Relaxed surfaces of LiHfAsO5 (Pnma)

Miller indices refer to the conventional cell with roughly a = 7.7 Å, b = 6.9 Å, c = 7.8 Å. A slab's termination, or an adsorbate's site, needn't be the most stable one. Unless it was free, the lattice is the bulk crystal's, which may come from another functional.

A (001) slab (8 As, 8 Hf, 8 Li and 40 O atoms), relaxed in r2SCAN:
64
Lattice="6.8665 0 0 0 7.6696 0 0 0 30.5242" pbc="T T F"
O 3.711 4.731 7.497
O 6.589 4.731 7.497
Hf 1.717 5.05 8.066
As 5.15 4.753 8.418
O 1.717 6.799 8.507
O 5.15 3.34 9.331
O 5.15 6.135 9.379
Li 0.374 0.088 9.576
Li 3.059 0.088 9.576
O 1.717 1.462 9.727
O 1.717 4.212 9.811
O 5.15 0.813 10.725
As 1.717 2.768 10.733
Hf 5.15 2.697 11.275
O 0.369 6.692 11.294
O 3.064 6.692 11.294
Hf 5.15 6.547 11.52
O 0.34 2.86 11.682
O 3.093 2.86 11.682
O 5.15 4.65 12.049
As 1.717 6.695 12.293
O 1.717 0.458 13.175
O 1.717 5.341 13.294
O 5.15 2.381 13.429
Li 3.463 3.862 13.385
Li 6.837 3.862 13.385
O 5.15 7.265 13.437
As 5.15 0.987 14.381
O 1.717 3.077 14.611
Hf 1.717 1.175 15.072
O 3.793 4.823 15.157
O 6.506 4.823 15.157
O 3.793 0.988 15.367
O 6.506 0.988 15.367
Hf 1.717 5.01 15.452
O 1.717 6.912 15.913
As 5.15 4.822 16.144
Li 3.463 0.028 17.139
Li 6.837 0.028 17.139
O 5.15 3.43 17.087
O 5.15 6.216 17.095
O 1.717 1.506 17.23
O 1.717 4.292 17.35
As 1.717 2.86 18.231
O 5.15 0.816 18.475
O 0.34 6.695 18.842
O 3.093 6.695 18.842
Hf 5.15 2.713 19.005
O 0.369 2.857 19.23
O 3.064 2.857 19.23
Hf 5.15 6.532 19.249
O 5.15 4.647 19.8
As 1.717 6.603 19.791
O 1.717 0.377 20.713
O 1.717 5.297 20.797
Li 0.374 3.922 20.948
Li 3.059 3.922 20.948
O 5.15 2.301 21.146
O 5.15 7.175 21.193
O 1.717 2.964 22.017
As 5.15 0.918 22.106
Hf 1.717 1.215 22.458
O 3.711 0.897 23.027
O 6.589 0.897 23.027

A (011) slab (12 As, 12 Hf, 12 Li and 60 O atoms), relaxed in r2SCAN with the first 54 atoms held:
96
Lattice="7.6696 0 0 0 10.2593 0 0 0 32.5142" pbc="T T F"
O 1.485 3.501 12.48
O 4.268 3.57 12.541
O 2.35 8.631 12.48
O 7.236 8.699 12.541
O 4.832 0.54 12.602
O 6.673 5.67 12.602
O 0.997 0.747 12.789
O 2.838 5.877 12.789
As 2.848 4.24 13.145
As 0.987 9.37 13.145
Li 0 2.298 13.706
Li 3.835 7.427 13.706
As 4.822 0.356 14.267
As 6.683 5.485 14.267
O 6.673 3.848 14.624
O 4.832 8.978 14.624
O 2.838 4.056 14.811
O 0.997 9.185 14.811
O 3.401 1.026 14.871
O 6.184 1.095 14.933
O 0.433 6.156 14.871
O 5.32 6.224 14.933
O 0.773 2.071 15.813
O 3.062 7.201 15.813
Hf 2.672 2.431 16.137
Hf 1.163 7.561 16.137
Li 0 0 16.257
Li 3.835 5.13 16.257
Hf 6.507 2.699 16.378
Hf 4.998 7.828 16.378
O 4.608 3.058 16.702
O 6.896 8.188 16.702
O 2.35 4.035 17.581
O 7.236 4.104 17.643
O 1.485 9.165 17.581
O 4.268 9.233 17.643
O 6.673 1.074 17.704
O 4.832 6.204 17.704
O 2.838 1.281 17.89
O 0.997 6.411 17.89
As 0.987 4.774 18.247
As 2.848 9.904 18.247
Li 3.835 2.832 18.808
Li 0 7.961 18.808
As 6.683 0.89 19.369
As 4.822 6.019 19.369
O 4.832 4.382 19.726
O 6.673 9.512 19.726
O 0.997 4.589 19.912
O 2.838 9.719 19.912
O 0.433 1.56 19.973
O 5.32 1.628 20.034
O 3.401 6.69 19.973
O 6.184 6.758 20.034
O 6.423 10.045 7.414
Li 5.977 7.626 7.646
O 5.179 5.856 7.655
As 6.569 10.052 9.031
As 4.932 5.113 9.095
O 4.881 3.438 9.321
O 6.472 8.386 9.436
O 0.35 0.402 9.743
O 3.444 5.644 9.778
O 5.308 0.488 9.965
O 6.215 5.554 10.128
O 2.914 1.835 10.64
O 0.889 6.973 10.685
Hf 4.848 2.243 10.982
Hf 1.031 1.748 11.058
Hf 2.766 6.939 11.111
Hf 6.627 7.289 11.151
O 6.895 2.625 11.289
Li 7.248 4.436 11.342
Li 4.4 9.585 11.31
O 4.608 7.753 11.419
O 0.773 7.636 21.095
Li 3.413 0.693 21.172
O 3.06 2.504 21.225
Li 0.565 5.804 21.204
Hf 2.792 8.1 21.363
Hf 6.601 8.45 21.403
Hf 1.013 2.887 21.532
Hf 4.866 3.381 21.456
O 4.724 8.415 21.829
O 6.749 3.295 21.874
O 2.38 9.835 22.386
O 1.473 4.641 22.549
O 7.279 9.745 22.736
O 4.185 4.727 22.771
O 2.637 7.003 23.078
O 1.046 1.692 23.194
As 1.097 0.016 23.419
As 2.734 5.337 23.484
Li 2.142 7.763 24.868
O 1.344 9.533 24.86
O 2.588 5.344 25.1

A (010) slab (8 As, 8 Hf, 8 Li and 40 O atoms), relaxed in r2SCAN:
64
Lattice="7.6696 0 0 0 7.6226 0 0 0 28.733" pbc="T T F"
O 6.547 1.899 7.726
O 2.839 1.94 7.855
Li 3.627 3.553 8.012
O 3.025 5.277 8.687
O 6.834 6.139 8.858
As 6.658 2.745 9.088
As 2.847 1.072 9.229
O 0.404 3.713 9.256
O 5.243 3.781 9.287
Hf 1.067 5.602 9.256
Hf 4.934 5.891 9.311
O 1.502 0.046 9.427
O 4.259 0.133 9.407
O 6.671 1.862 10.575
O 2.867 2.076 10.621
Li 0.304 0.31 10.943
Li 4.229 3.552 11.051
O 4.794 5.567 11.308
O 1.004 5.813 11.268
O 0.783 1.234 12.633
Hf 6.523 2.07 12.608
Hf 2.68 1.753 12.651
O 4.626 2.578 12.684
O 2.336 3.886 12.717
O 7.214 3.982 12.68
As 0.972 4.863 12.669
As 4.796 6.566 12.685
O 3.38 7.465 12.674
O 6.165 7.542 12.664
O 4.807 5.564 14.019
O 0.983 5.888 13.988
Li 3.861 3.8 14.375
Li 7.644 7.611 14.358
O 6.698 1.752 14.714
O 2.852 2.077 14.745
O 1.499 0.074 16.016
As 6.708 2.755 16.048
O 6.878 6.39 16.049
O 4.29 0.171 16.053
As 2.863 1.051 16.064
O 0.455 3.654 16.059
O 5.34 3.73 16.069
O 3.051 5.045 16.1
Hf 1.155 5.564 16.082
Hf 4.981 5.881 16.125
O 6.71 1.756 17.425
O 2.831 2.001 17.465
Li 7.275 7.363 17.682
Li 3.53 4.121 17.79
O 0.968 5.887 18.112
O 4.833 5.674 18.158
O 2.333 3.857 19.306
O 7.245 3.944 19.326
Hf 6.57 2.08 19.422
O 6.261 7.592 19.446
Hf 2.768 1.791 19.477
As 0.987 4.884 19.504
O 3.43 7.524 19.477
As 4.846 6.556 19.645
O 4.671 2.327 19.874
O 0.81 1.466 20.046
Li 0.208 7.364 20.721
O 0.996 5.752 20.878
O 4.958 5.71 21.007

A (101) slab (8 As, 8 Hf, 8 Li and 40 O atoms), relaxed in r2SCAN with the first 25 atoms held:
64
Lattice="6.8665 0 0 0 10.8132 0 0 0 25.5986" pbc="T T F"
O 1.717 3.111 10.727
Hf 5.15 6.052 10.943
O 1.717 8.284 10.962
O 0.356 5.944 11.287
O 3.077 5.944 11.287
O 1.717 0.327 11.816
As 5.15 2.634 11.992
O 5.15 9.811 12.143
O 5.15 4.302 12.247
Hf 1.717 2.295 12.583
O 3.789 1.952 12.692
O 6.511 1.952 12.692
O 5.15 6.83 12.907
Li 0 0 13.242
Li 3.433 0 13.242
Li 0 5.407 13.242
Li 3.433 5.407 13.242
O 1.717 3.983 13.578
O 0.356 8.861 13.792
O 3.077 8.861 13.792
Hf 5.15 8.518 13.902
O 1.717 6.512 14.237
O 1.717 1.002 14.341
As 1.717 8.179 14.492
O 5.15 10.486 14.668
O 5.15 1.353 7.601
Li 0.086 0.05 7.89
Li 3.347 0.05 7.89
O 1.717 9.721 8.132
O 0.33 3.535 8.373
O 3.103 3.535 8.373
Li 0.091 5.437 8.508
Li 3.342 5.437 8.508
Hf 5.15 2.94 8.563
O 1.717 1.205 8.752
O 1.717 6.247 8.96
As 1.717 2.826 9.075
O 5.15 5.135 9.132
O 3.811 10.247 9.776
O 6.489 10.247 9.776
Hf 1.717 10.089 10.017
O 5.15 7.891 10.122
O 5.15 2.202 10.362
As 5.15 9.555 10.476
As 1.717 6.652 10.584
O 3.778 4.79 15.145
O 6.521 4.79 15.145
Hf 1.717 4.661 15.483
O 5.15 7.851 15.871
As 1.717 1.263 16.025
O 5.15 2.605 15.964
As 5.15 4.331 16.081
O 1.717 8.563 16.145
Hf 5.15 0.64 16.309
O 1.717 2.906 16.402
O 0.335 0.585 16.668
O 3.098 0.585 16.668
O 1.717 5.834 17.134
As 5.15 8.284 17.519
O 5.15 4.933 17.585
O 5.15 9.949 17.692
Hf 1.717 7.534 17.799
O 3.703 7.778 18.26
O 6.597 7.778 18.26
